Relaxed structures: BiOCl on WSeTe

In the stack, the two sheets are strained by up to about 3% to share a cell.

The stack (Bi22Cl22O22Se16Te16W16), relaxed in r2SCAN+rVV10:
114
Lattice="12.2525 0 0 3.7235 13.2678 0 0 0 26.3736" pbc="T T F"
Se 10.364 0.555 7.002
Se 1.407 1.384 7.001
Se 4.703 2.213 7
Se 7.999 3.04 7
Se 11.296 3.87 6.999
Se 2.339 4.7 6.999
Se 5.635 5.531 6.998
Se 8.93 6.361 6.998
Se 12.226 7.191 6.999
Se 3.269 8.02 7.001
Se 6.566 8.849 7.003
Se 9.862 9.676 7.005
Se 13.158 10.505 7.006
Se 4.201 11.333 7.005
Se 7.497 12.163 7.004
Se 10.792 12.992 7.003
W 3.297 0.826 8.613
W 6.592 1.656 8.613
W 9.889 2.487 8.613
W 0.932 3.316 8.613
W 4.23 4.143 8.611
W 7.526 4.97 8.608
W 10.822 5.798 8.607
W 1.865 6.628 8.608
W 5.16 7.459 8.612
W 8.456 8.289 8.615
W 11.752 9.118 8.618
W 2.795 9.947 8.621
W 6.091 10.776 8.62
W 9.387 11.605 8.619
W 12.682 12.435 8.617
W 3.725 13.263 8.614
Te 10.363 0.562 10.466
Te 1.403 1.389 10.464
Te 4.698 2.216 10.467
Te 7.995 3.043 10.47
Te 11.296 3.873 10.471
Te 2.344 4.702 10.468
Te 5.643 5.529 10.463
Te 8.937 6.354 10.46
Te 12.229 7.18 10.461
Te 3.268 8.009 10.467
Te 6.564 8.841 10.474
Te 9.86 9.673 10.478
Te 13.158 10.505 10.48
Te 4.202 11.337 10.478
Te 7.498 12.169 10.475
Te 10.793 13 10.47
Cl 2.158 0.766 14.061
Cl 5.84 1.976 14.055
Cl 9.513 3.185 14.05
Cl 13.187 4.39 14.051
Cl 4.608 5.599 14.058
Cl 8.29 6.809 14.063
Cl 11.975 8.02 14.062
Cl 3.406 9.223 14.055
Cl 7.084 10.423 14.05
Cl 10.764 11.621 14.054
Cl 14.448 12.826 14.058
Bi 8.275 0.774 15.442
Bi 11.956 1.98 15.443
Bi 3.384 3.186 15.443
Bi 7.065 4.391 15.443
Bi 10.745 5.597 15.444
Bi 2.174 6.805 15.443
Bi 5.855 8.012 15.442
Bi 9.534 9.218 15.441
Bi 13.213 10.423 15.44
Bi 4.639 11.628 15.44
Bi 8.318 12.834 15.441
O 0.31 0.171 16.72
O 6.436 0.171 16.704
O 3.99 1.377 16.72
O 10.116 1.377 16.704
O 1.543 2.583 16.703
O 7.67 2.583 16.72
O 5.224 3.789 16.704
O 11.35 3.789 16.721
O 2.777 4.994 16.719
O 8.904 4.994 16.702
O 6.458 6.2 16.72
O 12.584 6.2 16.704
O 4.011 7.407 16.703
O 10.138 7.406 16.72
O 7.691 8.613 16.705
O 13.819 8.613 16.721
O 5.246 9.819 16.72
O 11.371 9.819 16.705
O 8.925 11.026 16.72
O 15.052 11.025 16.706
O 6.481 12.231 16.705
O 12.605 12.232 16.72
Bi 2.151 0.773 17.985
Bi 5.83 1.979 17.986
Bi 9.511 3.185 17.986
Bi 13.191 4.392 17.987
Bi 4.618 5.599 17.986
Bi 8.298 6.805 17.985
Bi 11.978 8.011 17.985
Bi 3.406 9.217 17.985
Bi 7.086 10.423 17.985
Bi 10.767 11.629 17.985
Bi 14.447 12.835 17.985
Cl 8.276 0.773 19.372
Cl 11.955 1.98 19.372
Cl 3.382 3.186 19.372
Cl 7.063 4.391 19.372
Cl 10.742 5.598 19.373
Cl 2.172 6.802 19.373
Cl 5.851 8.009 19.372
Cl 9.531 9.216 19.373
Cl 13.212 10.421 19.373
Cl 4.639 11.629 19.372
Cl 8.319 12.835 19.373
